Relaxed structures from a DFT study of a Si vacancy near the interface of pseudomorphic Si0.75Ge0.25 on Si(001)

They can include metastable forms and reference structures, such as a clean host or a free molecule. Learned potentials proposed many of the starting structures, and made any amorphous part.

A periodic cell (Ge60Si419, charge +1, net moment 1 μB), relaxed in HSE06:
479
Lattice="12.174 12.174 0 -12.174 12.174 0 0 0 32.9198" pbc="T T T"
Si -0.617 1.855 0.687
Si 3.031 3.032 0.703
Ge -1.835 5.475 0.714
Si 1.823 6.685 0.708
Si -6.708 7.921 0.701
Si 5.465 7.928 0.704
Ge -3.052 9.128 0.712
Ge 9.114 9.13 0.717
Ge 0.626 10.302 0.693
Si -7.908 11.561 0.707
Si 4.268 11.563 0.72
Si -4.26 12.767 0.677
Si 7.91 12.769 0.69
Si -0.613 14.025 0.69
Si 3.036 15.205 0.716
Si -5.498 16.462 0.68
Si 6.675 16.46 0.692
Ge -1.835 17.647 0.71
Si 1.825 18.852 0.705
Ge 0.625 22.477 0.685
Si 6.102 6.108 2.047
Ge 0.001 0.021 2.076
Si -1.212 3.631 2.103
Si 2.396 4.848 2.054
Si -6.071 6.11 2.057
Si -2.422 7.307 2.128
Si 1.226 8.476 2.117
Si -7.326 9.732 2.078
Si 4.854 9.735 2.091
Si -3.705 10.975 2.08
Si 8.464 10.973 2.093
Ge 0.014 12.2 2.089
Si -8.524 13.386 2.066
Si 3.658 13.388 2.085
Ge -4.867 14.614 2.067
Ge 7.306 14.615 2.086
Si -1.202 15.806 2.1
Si 2.405 17.025 2.065
Si -2.427 19.474 2.125
Si 1.223 20.645 2.101
Ge 4.242 5.501 3.426
Si -4.266 6.711 3.441
Si -5.509 10.343 3.446
Si -6.71 13.967 3.44
Ge 4.248 17.675 3.448
Si -4.277 18.879 3.441
Si -3.014 3.029 3.48
Si 0.594 4.279 3.457
Si -0.594 7.89 3.492
Si 3.039 9.131 3.472
Si 6.665 10.345 3.471
Ge -1.873 11.556 3.499
Ge 10.301 11.568 3.499
Si -10.319 12.782 3.452
Si 1.864 12.779 3.473
Si 5.467 13.968 3.47
Si -3.015 15.195 3.466
Si 0.599 16.447 3.463
Si -0.597 20.064 3.478
Si 3.031 21.302 3.456
Si 3.609 7.311 4.846
Si -4.885 8.52 4.791
Si 7.29 8.505 4.802
Si -1.203 9.708 4.846
Si -9.728 10.969 4.8
Si 2.469 10.969 4.83
Si -6.105 12.167 4.809
Si 6.088 12.172 4.848
Si -1.204 21.881 4.829
Ge 1.195 2.426 4.854
Ge -3.643 4.88 4.859
Si 0.008 6.071 4.872
Si -2.44 13.428 4.888
Si 9.717 13.419 4.897
Ge 1.212 14.607 4.873
Ge -7.323 15.791 4.851
Ge 4.868 15.802 4.886
Ge -3.626 17.036 4.851
Si 0.003 18.249 4.858
Si 3.606 19.504 4.85
Si 1.836 6.661 6.242
Ge -6.696 7.905 6.219
Ge 5.474 7.862 6.22
Ge -3.053 9.081 6.216
Ge 0.628 10.357 6.234
Si -7.93 11.612 6.171
Si 4.263 11.606 6.21
Si -4.3 12.768 6.196
Si 7.885 12.821 6.23
Si 1.817 18.855 6.232
Ge -3.04 21.251 6.208
Ge 0.617 22.543 6.222
Si -0.644 1.831 6.276
Si 3.025 3.039 6.271
Si -1.796 5.468 6.263
Si -0.637 13.988 6.282
Si 3.03 15.218 6.296
Si -5.504 16.423 6.259
Si 6.706 16.438 6.274
Si -1.793 17.637 6.263
Si -4.731 14.631 7.511
Si 0.011 0.036 7.639
Si -1.217 3.656 7.647
Si 2.448 4.842 7.638
Si -2.461 7.255 7.63
Si 1.217 8.478 7.591
Ge -7.3 9.827 7.606
Ge 4.888 9.77 7.609
Ge -3.643 10.986 7.635
Ge 8.545 10.981 7.617
Si -8.523 13.387 7.564
Si 3.66 13.39 7.627
Si 7.303 14.623 7.627
Si -1.218 15.817 7.634
Si 2.422 17.048 7.627
Si 6.072 18.243 7.633
Si -2.451 19.421 7.628
Si 1.207 20.675 7.585
Si 0.008 12.191 7.654
Si -6.092 18.198 7.651
Si -3.06 3.069 9.003
Si 0.619 4.258 9.007
Si 4.335 5.215 9.007
Si -4.305 6.739 8.983
Ge -0.619 7.913 9.01
Ge 3.037 9.056 9.012
Si 6.718 10.353 9.008
Si -5.55 10.613 9.014
Si -1.794 11.58 9.033
Si 10.382 11.594 9.028
Si -10.313 12.816 8.985
Si 1.85 12.77 8.999
Si 5.479 14.031 8.986
Si -3.05 15.196 9.041
Si 0.613 16.426 9.016
Si 4.254 17.623 8.995
Si -4.265 18.812 8.984
Ge -0.617 20.092 9.01
Ge 3.002 21.33 9.002
Ge -6.181 12.675 10.315
Si 1.269 2.449 10.362
Si -3.708 4.904 10.353
Si 0.031 6.07 10.387
Ge 3.708 7.126 10.408
Ge 7.322 8.498 10.382
Ge -4.909 8.661 10.366
Si -1.219 9.764 10.417
Si 2.398 10.932 10.375
Si -9.792 11.004 10.373
Ge 6.123 12.202 10.381
Si -2.434 13.378 10.393
Si 9.73 13.412 10.368
Si 1.266 14.606 10.363
Si -7.174 15.492 10.403
Si 4.868 15.824 10.384
Si -3.69 17.02 10.377
Si 0.031 18.247 10.391
Ge 3.658 19.454 10.409
Si -1.217 21.949 10.414
Ge -0.578 1.801 11.747
Ge -1.858 5.522 11.735
Ge -7.945 11.653 11.735
Ge -1.845 17.681 11.748
Si 1.823 6.646 11.792
Si 5.509 7.843 11.796
Si -6.676 7.907 11.788
Si -3.05 9.192 11.775
Si 9.143 9.165 11.783
Si 0.616 10.331 11.771
Ge 4.227 11.568 11.765
Si 7.957 12.811 11.79
Si -4.255 12.861 11.783
Ge -0.569 13.97 11.759
Si -9.098 15.181 11.76
Si 3.05 15.228 11.763
Si -5.47 16.385 11.775
Si 6.686 16.449 11.753
Si 1.813 18.85 11.797
Si 0.612 22.527 11.773
Si 2.477 4.845 13.141
Si -2.486 7.356 13.132
Si 1.252 8.511 13.118
Si -3.669 11 13.137
Si 3.613 13.411 13.147
Si 7.325 14.641 13.123
Si -2.472 19.516 13.146
Si 1.242 20.707 13.122
Ge -1.217 3.667 13.174
Si -6.074 6.085 13.151
Ge 4.882 9.695 13.18
Ge -7.279 9.757 13.16
Si 8.53 10.976 13.155
Si 0.019 12.126 13.166
Si -8.583 13.409 13.195
Si -4.811 14.642 13.187
Ge -1.205 15.834 13.191
Si 2.455 17.042 13.151
Si -6.076 18.216 13.162
Si 0.008 24.312 13.169
Si -3.08 3.079 14.539
Si 0.661 4.248 14.513
Si 4.271 5.47 14.535
Si -4.267 6.713 14.526
Ge -0.619 7.949 14.499
Si 6.734 10.352 14.549
Si -1.831 11.571 14.505
Si 10.351 11.557 14.523
Si -10.366 12.741 14.549
Si 1.833 12.745 14.522
Ge -6.692 14.008 14.541
Ge 5.48 14.008 14.523
Si 0.661 16.436 14.531
Si 4.271 17.666 14.522
Si -4.261 18.867 14.529
Ge -0.614 20.125 14.515
Si 3.024 21.308 14.536
Si 3.021 9.099 14.554
Si -5.44 10.374 14.555
Si -3.05 15.259 14.583
Ge 1.226 2.422 15.934
Si -3.66 4.896 15.905
Ge 0.027 6.072 15.916
Si 3.662 7.292 15.909
Si -4.859 8.532 15.902
Si 7.315 8.519 15.902
Si -1.233 9.779 15.91
Si -9.745 10.94 15.917
Si 2.435 10.939 15.902
Si -6.087 12.158 15.937
Si 6.085 12.151 15.919
Ge -2.442 13.393 15.931
Ge 9.716 13.399 15.912
Ge 1.238 14.591 15.923
Si -7.297 15.856 15.937
Si 4.878 15.865 15.916
Si -3.65 17.075 15.931
Ge 0.026 18.252 15.934
Si 3.667 19.489 15.892
Si -1.228 21.949 15.929
Si -0.623 1.831 17.324
Si -1.843 5.467 17.288
Si 1.865 6.702 17.306
Si -6.688 7.926 17.263
Si 5.487 7.918 17.266
Si -3.041 9.135 17.274
Si 9.13 9.129 17.28
Si 0.604 10.362 17.269
Si -7.921 11.557 17.28
Si 4.254 11.555 17.27
Si -4.29 12.771 17.315
Si 7.877 12.769 17.304
Si -0.604 14.003 17.328
Si -9.096 15.23 17.31
Si 3.086 15.233 17.3
Si -5.471 16.453 17.29
Si 6.701 16.454 17.276
Si -1.838 17.649 17.309
Si 1.875 18.889 17.302
Si 0.604 22.531 17.287
Si -6.084 6.102 18.637
Si 6.09 6.101 18.648
Si -2.43 7.308 18.637
Si 1.22 8.535 18.637
Si -7.304 9.738 18.643
Si 4.869 9.737 18.637
Si -8.512 13.388 18.65
Si 3.667 13.389 18.641
Si 7.297 14.618 18.641
Si 1.225 20.707 18.649
Si -0.001 0 18.659
Si -1.229 3.659 18.665
Si 2.445 4.873 18.665
Si -3.655 10.947 18.656
Si 8.514 10.948 18.651
Si 0.007 12.17 18.66
Si -4.873 14.618 18.652
Si -1.221 15.831 18.668
Si 2.452 17.051 18.656
Si -2.431 19.487 18.653
Si 0.608 4.267 20.013
Si 4.27 5.486 20.017
Si -4.258 6.704 20.001
Si -0.604 7.915 19.999
Si -9.127 9.138 20.012
Si 3.044 9.137 20.003
Si -5.482 10.343 20.012
Si 6.69 10.343 20.009
Si -1.826 11.561 20.011
Si 10.343 11.561 20.01
Si -10.344 12.788 20.01
Si 1.837 12.787 20.007
Si -6.693 14.002 20.015
Si 5.482 14.002 20.01
Si -3.048 15.217 20.018
Si 9.12 15.217 20.014
Si 0.616 16.445 20.01
Si 4.273 17.661 20.013
Si -4.259 18.878 20.011
Si -0.602 20.09 20.009
Si 1.217 2.439 21.369
Si -3.657 4.875 21.366
Si 0.001 6.094 21.369
Si 3.651 7.312 21.369
Si -4.87 8.521 21.372
Si 7.302 8.523 21.374
Si -1.216 9.736 21.368
Si -9.735 10.963 21.372
Si 2.441 10.961 21.368
Si -6.083 12.173 21.371
Si 6.09 12.174 21.368
Si -2.435 13.388 21.371
Si 9.735 13.389 21.369
Si 1.221 14.613 21.365
Si -7.302 15.829 21.373
Si 4.873 15.829 21.369
Si -3.654 17.048 21.371
Si 0.003 18.266 21.372
Si 3.654 19.484 21.371
Si -1.217 21.913 21.371
Si -0.611 1.827 22.727
Si 3.042 3.048 22.73
Si -1.828 5.481 22.725
Si 1.826 6.701 22.73
Si -6.695 7.914 22.732
Si 5.476 7.916 22.732
Si -3.043 9.13 22.73
Si 9.13 9.131 22.732
Si 0.611 10.35 22.725
Si -7.911 11.57 22.731
Si 4.264 11.569 22.73
Si -4.259 12.779 22.732
Si 7.913 12.78 22.731
Si -0.606 14.002 22.725
Si 3.044 15.222 22.728
Si -5.477 16.436 22.733
Si 6.696 16.436 22.731
Si -1.825 17.654 22.728
Si 1.828 18.874 22.731
Si 0.61 22.526 22.729
Si -0.002 0.003 24.089
Si -1.22 3.654 24.086
Si 2.432 4.873 24.089
Si -6.089 6.087 24.091
Si 6.085 6.088 24.09
Si -2.436 7.303 24.089
Si 1.216 8.526 24.089
Si -7.304 9.741 24.089
Si 4.87 9.742 24.09
Si -3.651 10.955 24.092
Si 8.522 10.956 24.093
Si 0 12.176 24.086
Si -8.523 13.395 24.089
Si 3.652 13.395 24.087
Si -4.869 14.607 24.09
Si 7.305 14.608 24.088
Si -1.218 15.826 24.087
Si 2.434 17.046 24.089
Si -2.435 19.478 24.09
Si 1.216 20.7 24.09
Si -3.044 3.042 25.448
Si 0.606 4.264 25.448
Si 4.259 5.479 25.448
Si -4.261 6.693 25.449
Si -0.61 7.914 25.449
Si -9.131 9.134 25.448
Si 3.043 9.134 25.448
Si -1.825 11.566 25.45
Si -10.35 12.787 25.449
Si 1.825 12.786 25.447
Si -6.697 14 25.448
Si 5.477 14 25.447
Si -3.043 15.215 25.449
Si 0.608 16.437 25.448
Si 4.259 17.652 25.449
Si -4.261 18.868 25.449
Si -0.61 20.088 25.449
Si -5.479 10.347 25.45
Si 6.695 10.348 25.451
Si 10.348 11.568 25.452
Si 1.215 2.438 26.81
Si -3.657 4.865 26.809
Si -0.004 6.088 26.81
Si 3.65 7.306 26.804
Si -4.869 8.519 26.808
Si 7.304 8.52 26.808
Si -1.218 9.74 26.809
Si -9.74 10.96 26.807
Si 2.434 10.961 26.807
Si -6.09 12.173 26.808
Si 6.083 12.174 26.809
Si -2.435 13.391 26.812
Si 9.737 13.393 26.813
Si 1.216 14.611 26.808
Si -7.307 15.825 26.806
Si 4.867 15.825 26.807
Si -3.657 17.039 26.808
Si -0.003 18.261 26.809
Si 3.649 19.479 26.805
Si -1.219 21.914 26.81
Si -0.61 1.829 28.173
Si 3.043 3.046 28.168
Si -1.831 5.473 28.168
Si 1.825 6.699 28.166
Si -6.697 7.908 28.162
Si 5.476 7.91 28.163
Si -3.045 9.131 28.169
Si 9.128 9.132 28.169
Si 0.611 10.349 28.166
Si -7.917 11.566 28.17
Si 4.257 11.567 28.171
Si -4.266 12.781 28.168
Si 7.907 12.783 28.169
Si -0.608 14.002 28.171
Si 3.043 15.218 28.169
Si -5.484 16.431 28.169
Si 6.69 16.43 28.17
Si -1.831 17.647 28.167
Si 1.825 18.871 28.166
Si 0.609 22.523 28.167
Si 0.001 -0.001 29.527
Si -1.222 3.653 29.538
Si 2.433 4.874 29.526
Si 6.075 6.083 29.525
Si -2.443 7.3 29.523
Si 1.22 8.525 29.527
Si -7.304 9.733 29.52
Si 4.869 9.735 29.522
Si -3.655 10.958 29.529
Si 8.517 10.959 29.53
Si 0.005 12.175 29.527
Si -8.525 13.394 29.53
Si 3.65 13.394 29.534
Si -4.878 14.604 29.53
Si 7.295 14.605 29.533
Si -1.22 15.826 29.534
Si 2.434 17.045 29.526
Si 6.075 18.256 29.526
Si -2.443 19.473 29.522
Si 1.219 20.697 29.526
Si 0.612 4.265 30.889
Si 4.252 5.481 30.896
Si -4.275 6.694 30.881
Si -0.612 7.906 30.873
Si -9.122 9.122 30.885
Si 3.051 9.125 30.889
Si -5.484 10.346 30.885
Si 6.688 10.35 30.887
Si -1.823 11.571 30.882
Si 10.346 11.571 30.885
Si -10.35 12.782 30.89
Si 1.827 12.782 30.895
Si -6.703 14 30.898
Si 5.471 14 30.904
Si -3.052 15.211 30.887
Si 9.119 15.212 30.892
Si 0.613 16.435 30.889
Si 4.253 17.651 30.896
Si -4.275 18.87 30.879
Si -0.614 20.079 30.873
Si 1.214 2.436 32.248
Si -3.685 4.865 32.237
Si 0.015 6.097 32.243
Si -4.902 8.511 32.239
Si 7.27 8.513 32.239
Si -1.222 9.733 32.216
Si -9.704 10.957 32.233
Si 2.473 10.96 32.243
Si -3.682 17.039 32.23
Si 0.017 18.268 32.24
Si -1.227 21.903 32.218
Si 3.645 7.304 32.266
Si -6.091 12.167 32.252
Si 6.082 12.169 32.26
Si -2.432 13.39 32.253
Si 9.735 13.39 32.258
Si 1.22 14.611 32.255
Si -7.323 15.827 32.258
Si 4.853 15.827 32.265
Si 3.646 19.474 32.263

A periodic cell (Ge60Si419), relaxed in HSE06:
479
Lattice="12.174 12.174 0 -12.174 12.174 0 0 0 32.9198" pbc="T T T"
Si -0.613 1.856 0.691
Si 3.032 3.035 0.697
Ge -1.828 5.472 0.72
Si 1.817 6.694 0.7
Si -6.707 7.911 0.694
Si 5.47 7.939 0.696
Ge -3.042 9.122 0.703
Ge 9.118 9.131 0.722
Ge 0.627 10.308 0.696
Si -7.907 11.558 0.7
Si 4.268 11.568 0.726
Si -4.255 12.767 0.672
Si 7.912 12.769 0.698
Si -0.609 14.026 0.692
Si 3.038 15.207 0.722
Si -5.494 16.466 0.675
Si 6.68 16.457 0.699
Ge -1.831 17.652 0.714
Si 1.83 18.856 0.713
Ge 0.628 22.475 0.69
Si 2.391 4.857 2.039
Si 6.113 6.123 2.032
Ge 0.006 0.021 2.079
Si -1.199 3.63 2.114
Si -6.068 6.108 2.06
Si -2.417 7.306 2.13
Si 1.225 8.479 2.119
Si -7.326 9.722 2.063
Si 4.856 9.739 2.095
Si -3.692 10.968 2.065
Si 8.468 10.973 2.1
Ge 0.007 12.2 2.096
Si -8.518 13.388 2.055
Si 3.657 13.391 2.095
Ge -4.863 14.616 2.058
Ge 7.312 14.614 2.098
Si -1.201 15.808 2.099
Si 2.406 17.027 2.072
Si -2.425 19.479 2.133
Si 1.229 20.649 2.116
Ge 4.237 5.532 3.386
Si -4.261 6.707 3.443
Si -5.498 10.319 3.408
Si -10.31 12.785 3.446
Si -6.707 13.969 3.427
Si -4.271 18.873 3.446
Si -3.001 3.026 3.492
Si 0.612 4.278 3.467
Si -0.592 7.892 3.499
Si -9.131 9.139 3.468
Si 3.038 9.138 3.474
Si 6.668 10.343 3.479
Ge -1.881 11.563 3.505
Ge 10.307 11.566 3.505
Si 1.857 12.785 3.482
Si 5.469 13.969 3.48
Si -3.011 15.199 3.458
Si 0.598 16.449 3.467
Ge 4.249 17.679 3.454
Si -0.594 20.064 3.491
Si 3.613 7.318 4.842
Si -4.884 8.517 4.787
Si 7.295 8.501 4.808
Si -9.702 10.992 4.81
Si 2.466 10.974 4.835
Si -6.077 12.138 4.755
Ge -7.319 15.837 4.792
Si -1.19 21.887 4.842
Ge 1.229 2.424 4.864
Ge -3.639 4.878 4.865
Si 0.016 6.072 4.879
Si -1.211 9.711 4.85
Si 6.095 12.172 4.856
Si -2.475 13.426 4.888
Si 9.74 13.417 4.911
Ge 1.189 14.609 4.885
Ge 4.863 15.803 4.895
Ge -3.653 17.023 4.853
Si -0.01 18.24 4.871
Si 3.606 19.506 4.859
Si 1.85 6.657 6.247
Ge 5.481 7.845 6.227
Ge -6.696 7.918 6.225
Ge -3.066 9.098 6.224
Ge 0.623 10.358 6.239
Si 4.266 11.603 6.214
Si -7.881 11.65 6.151
Si -4.341 12.813 6.176
Si 7.901 12.822 6.235
Si -9.091 15.216 6.247
Si -5.51 16.375 6.233
Si 1.81 18.854 6.234
Ge -3.03 21.249 6.213
Ge 0.643 22.559 6.228
Si -0.608 1.832 6.284
Si -1.791 5.472 6.268
Si -0.673 13.99 6.282
Si 3.016 15.216 6.298
Si 6.704 16.441 6.279
Si -1.817 17.615 6.263
Si -8.097 13.536 7.548
Si -1.2 3.659 7.65
Si 2.476 4.829 7.633
Si -2.469 7.263 7.63
Si 1.225 8.478 7.591
Ge 4.909 9.767 7.608
Ge -7.291 9.855 7.602
Ge -3.679 11.022 7.618
Ge 8.602 10.995 7.622
Si 3.653 13.388 7.628
Si -5.305 14.45 7.559
Si 7.307 14.625 7.629
Si 2.37 17.032 7.633
Si -6.095 18.154 7.633
Si 6.055 18.245 7.635
Si -2.459 19.407 7.628
Si 1.213 20.68 7.588
Si -0.015 12.194 7.653
Si -12.017 12.258 7.656
Si -1.373 15.767 7.654
Si -10.065 12.896 8.949
Si -3.05 3.072 9.001
Si 0.643 4.257 9.005
Si 4.357 5.167 9.026
Si -4.317 6.748 8.986
Ge -0.618 7.915 9.008
Ge 3.053 9.046 9.013
Ge -9.161 9.172 8.999
Si 6.752 10.357 9.003
Si -5.564 10.656 9.036
Si -1.825 11.585 9.028
Si 10.471 11.622 9.019
Si 1.835 12.766 8.994
Si 5.477 14.03 8.983
Si -3.328 15.105 8.957
Si 0.522 16.396 8.996
Si 4.223 17.617 8.989
Si -4.279 18.79 8.977
Ge -0.62 20.089 9.003
Si -3.71 4.908 10.349
Si 1.324 2.449 10.353
Si 0.038 6.069 10.382
Ge 3.719 7.102 10.404
Ge 7.325 8.487 10.372
Ge -4.922 8.68 10.365
Si -1.231 9.769 10.409
Si 2.395 10.927 10.368
Si -9.754 11.037 10.363
Ge 6.129 12.2 10.375
Ge -6.213 12.684 10.427
Si -2.51 13.39 10.363
Si 9.752 13.414 10.362
Si 1.235 14.603 10.353
Si 4.856 15.823 10.379
Si -3.736 16.967 10.35
Si 0.01 18.233 10.38
Ge 3.65 19.457 10.403
Si -1.203 21.955 10.406
Si -7.168 15.43 10.471
Ge -0.545 1.797 11.726
Ge -1.854 5.52 11.729
Ge -0.619 13.971 11.727
Si 3.03 15.227 11.749
Si 6.681 16.446 11.745
Ge -1.878 17.655 11.716
Si 1.826 6.646 11.793
Si 5.511 7.841 11.795
Si -6.682 7.905 11.788
Si -3.056 9.19 11.777
Si 9.148 9.165 11.769
Si 0.607 10.332 11.763
Ge -7.948 11.628 11.798
Ge 4.226 11.567 11.756
Si -4.257 12.844 11.829
Si 7.969 12.809 11.779
Si -9.098 15.194 11.808
Si -5.483 16.391 11.808
Si 1.8 18.846 11.783
Si 0.632 22.544 11.75
Si -6.077 6.082 13.146
Si -2.487 7.352 13.128
Si 1.248 8.513 13.112
Si 8.53 10.971 13.146
Si -0.003 12.132 13.145
Si 3.605 13.412 13.135
Si 7.327 14.637 13.112
Si 2.448 17.042 13.142
Si -2.481 19.502 13.123
Si 1.244 20.712 13.104
Ge -1.203 3.661 13.16
Si 2.469 4.856 13.165
Ge -7.285 9.733 13.192
Ge 4.878 9.694 13.173
Si -3.669 10.985 13.161
Si -8.599 13.403 13.228
Si -4.811 14.643 13.21
Ge -1.218 15.831 13.18
Si -6.08 18.222 13.179
Si 0.013 24.311 13.165
Si -3.073 3.075 14.525
Si 0.654 4.252 14.524
Si -4.268 6.708 14.523
Ge -0.621 7.948 14.498
Si 3.017 9.101 14.55
Si 6.732 10.352 14.542
Si -1.829 11.565 14.513
Si 10.352 11.555 14.513
Si 1.818 12.748 14.504
Ge 5.476 14.007 14.51
Si 0.653 16.435 14.519
Si 4.266 17.663 14.515
Si -4.261 18.872 14.531
Ge -0.619 20.122 14.491
Si 3.014 21.291 14.548
Si 4.266 5.479 14.551
Si -5.442 10.361 14.573
Si -10.378 12.738 14.57
Ge -6.697 14.006 14.557
Si -3.049 15.261 14.595
Ge 1.216 2.424 15.944
Si -3.657 4.89 15.897
Ge 0.019 6.075 15.922
Si 3.656 7.3 15.916
Si -4.858 8.521 15.911
Si 7.314 8.523 15.901
Si -1.231 9.775 15.915
Si -9.752 10.931 15.925
Si 2.426 10.944 15.891
Si -6.09 12.152 15.947
Si 6.081 12.151 15.91
Ge -2.441 13.39 15.935
Ge 9.715 13.396 15.905
Ge 1.233 14.591 15.914
Si -7.301 15.858 15.945
Si 4.876 15.861 15.908
Si -3.651 17.08 15.935
Ge 0.023 18.254 15.922
Si 3.66 19.476 15.899
Si -1.231 21.942 15.917
Si -0.632 1.831 17.328
Si -1.849 5.466 17.29
Si 1.86 6.704 17.31
Si -6.692 7.919 17.265
Si 5.485 7.922 17.267
Si -3.04 9.131 17.279
Si 9.129 9.131 17.276
Si 0.605 10.361 17.271
Si -7.926 11.552 17.285
Si 4.248 11.557 17.261
Si -4.29 12.769 17.32
Si 7.874 12.769 17.297
Si -0.603 14.003 17.328
Si -9.101 15.23 17.316
Si 3.082 15.23 17.292
Si -5.472 16.455 17.294
Si 6.7 16.45 17.269
Si -1.837 17.654 17.308
Si 1.867 18.88 17.303
Si 0.596 22.522 17.287
Si -6.086 6.096 18.636
Si 6.087 6.103 18.649
Si -2.433 7.306 18.642
Si 1.219 8.536 18.641
Si -7.307 9.733 18.645
Si 4.866 9.741 18.634
Si 8.513 10.95 18.647
Si 3.664 13.388 18.636
Si 7.295 14.617 18.637
Si 1.22 20.701 18.65
Si -1.235 3.659 18.667
Si 2.441 4.874 18.668
Si -3.656 10.945 18.659
Si 0.007 12.17 18.66
Si 12.168 12.17 18.658
Si -8.515 13.386 18.652
Si -4.874 14.618 18.653
Si -1.221 15.832 18.666
Si 2.448 17.045 18.654
Si -2.431 19.489 18.652
Si 0.604 4.267 20.014
Si 4.268 5.487 20.018
Si -4.262 6.702 20.003
Si -0.606 7.914 20.002
Si -9.13 9.134 20.012
Si 3.044 9.138 20.004
Si -5.483 10.341 20.013
Si 6.688 10.345 20.006
Si -1.826 11.56 20.012
Si 10.339 11.56 20.011
Si -10.349 12.785 20.009
Si 1.837 12.786 20.006
Si -6.694 14.001 20.015
Si 5.479 14.001 20.006
Si -3.047 15.217 20.018
Si 9.115 15.216 20.014
Si 0.614 16.441 20.011
Si 4.27 17.656 20.011
Si -4.26 18.879 20.01
Si -0.604 20.089 20.011
Si 1.214 2.437 21.369
Si -3.66 4.874 21.367
Si 0 6.093 21.37
Si 3.651 7.313 21.371
Si -4.872 8.519 21.373
Si 7.301 8.525 21.372
Si -1.217 9.736 21.369
Si -9.738 10.961 21.371
Si 2.441 10.961 21.369
Si -6.085 12.173 21.371
Si 6.089 12.175 21.366
Si -2.436 13.388 21.371
Si 9.733 13.389 21.369
Si 1.22 14.611 21.366
Si -7.303 15.829 21.373
Si 4.871 15.827 21.368
Si -3.655 17.048 21.37
Si 0.002 18.264 21.372
Si 3.652 19.48 21.37
Si -1.219 21.913 21.372
Si -0.612 1.827 22.727
Si 3.041 3.048 22.729
Si -1.83 5.48 22.725
Si 1.825 6.701 22.73
Si -6.698 7.913 22.732
Si 5.477 7.916 22.732
Si -3.044 9.129 22.73
Si 9.129 9.131 22.732
Si 0.611 10.35 22.726
Si -7.913 11.569 22.731
Si 4.265 11.569 22.729
Si -4.26 12.779 22.732
Si 7.912 12.78 22.731
Si -0.607 14 22.726
Si 3.044 15.221 22.728
Si -5.477 16.436 22.733
Si 6.693 16.435 22.731
Si -1.826 17.653 22.729
Si 1.827 18.873 22.731
Si 0.608 22.525 22.73
Si -0.002 0.003 24.09
Si -1.22 3.654 24.087
Si 2.433 4.873 24.089
Si 6.086 6.088 24.09
Si -2.437 7.303 24.09
Si 1.217 8.526 24.09
Si -7.305 9.741 24.089
Si 4.871 9.743 24.09
Si -3.652 10.955 24.093
Si 8.522 10.957 24.093
Si 0 12.175 24.087
Si -8.524 13.395 24.089
Si 3.652 13.394 24.087
Si -4.869 14.607 24.09
Si 7.304 14.608 24.088
Si -1.218 15.826 24.088
Si 2.433 17.045 24.089
Si 6.083 18.26 24.091
Si -2.436 19.478 24.09
Si 1.216 20.699 24.09
Si -3.045 3.043 25.448
Si 0.606 4.264 25.448
Si 4.26 5.479 25.448
Si -4.262 6.693 25.449
Si -0.61 7.914 25.449
Si -9.132 9.133 25.449
Si 3.044 9.135 25.447
Si -5.48 10.347 25.45
Si -10.35 12.787 25.449
Si 1.826 12.785 25.447
Si -6.697 14 25.448
Si 5.477 14 25.448
Si -3.043 15.215 25.45
Si 0.608 16.436 25.449
Si 4.258 17.651 25.45
Si -0.61 20.088 25.45
Si 6.695 10.348 25.452
Si -1.825 11.566 25.451
Si 10.347 11.568 25.452
Si -4.261 18.868 25.45
Si 1.215 2.439 26.81
Si -3.657 4.865 26.809
Si -0.003 6.088 26.81
Si 3.652 7.307 26.804
Si -4.87 8.519 26.807
Si 7.306 8.521 26.809
Si -1.217 9.74 26.81
Si -9.74 10.96 26.808
Si 2.436 10.961 26.807
Si -6.09 12.173 26.809
Si 6.085 12.175 26.81
Si -2.434 13.392 26.813
Si 9.738 13.394 26.813
Si 1.217 14.61 26.809
Si -7.306 15.826 26.807
Si 4.868 15.824 26.808
Si -3.655 17.04 26.809
Si -0.002 18.261 26.81
Si 3.649 19.479 26.806
Si -1.218 21.915 26.81
Si -0.61 1.83 28.173
Si 3.044 3.046 28.168
Si -1.831 5.473 28.167
Si 1.827 6.699 28.164
Si -6.696 7.907 28.163
Si 5.478 7.912 28.163
Si -3.045 9.131 28.167
Si 9.13 9.134 28.171
Si 0.612 10.35 28.166
Si -7.916 11.566 28.171
Si 4.259 11.568 28.172
Si -4.265 12.782 28.169
Si 7.909 12.785 28.17
Si -0.606 14.003 28.173
Si 3.044 15.216 28.17
Si -5.483 16.432 28.17
Si 6.691 16.429 28.171
Si -1.829 17.648 28.168
Si 1.826 18.87 28.168
Si 0.609 22.523 28.167
Si 0.001 0 29.527
Si -1.222 3.653 29.538
Si 2.434 4.875 29.525
Si 6.077 6.086 29.525
Si -2.443 7.3 29.521
Si 1.223 8.525 29.525
Si -7.302 9.732 29.52
Si 4.872 9.737 29.523
Si -3.653 10.958 29.529
Si 8.521 10.963 29.531
Si 0.008 12.176 29.528
Si -8.524 13.394 29.531
Si 3.653 13.394 29.536
Si -4.876 14.606 29.531
Si 7.296 14.605 29.536
Si -1.216 15.828 29.537
Si 2.435 17.043 29.527
Si 6.077 18.254 29.528
Si -2.44 19.475 29.523
Si 1.219 20.697 29.526
Si 0.613 4.266 30.887
Si 4.253 5.484 30.894
Si -4.271 6.691 30.882
Si -0.611 7.907 30.867
Si -9.121 9.12 30.884
Si 3.053 9.129 30.889
Si -5.482 10.344 30.883
Si 6.691 10.355 30.887
Si -1.82 11.571 30.881
Si 10.349 11.572 30.889
Si -10.349 12.781 30.89
Si 1.83 12.783 30.898
Si -6.701 14 30.898
Si 5.473 14 30.907
Si -3.048 15.214 30.888
Si 9.121 15.212 30.896
Si 0.616 16.438 30.894
Si 4.254 17.646 30.897
Si -4.272 18.874 30.879
Si -0.611 20.081 30.876
Si 1.214 2.437 32.247
Si -3.68 4.864 32.243
Si 0.013 6.1 32.238
Si -4.898 8.508 32.238
Si 7.276 8.521 32.236
Si -1.214 9.731 32.212
Si -9.704 10.955 32.232
Si 2.475 10.961 32.246
Si -6.088 12.166 32.248
Si -3.677 17.044 32.23
Si 0.02 18.273 32.246
Si -1.225 21.904 32.221
Si 3.646 7.309 32.265
Si 6.084 12.171 32.265
Si -2.427 13.391 32.251
Si 9.737 13.391 32.263
Si 1.223 14.612 32.259
Si -7.32 15.831 32.254
Si 4.856 15.825 32.271
Si 3.645 19.469 32.261
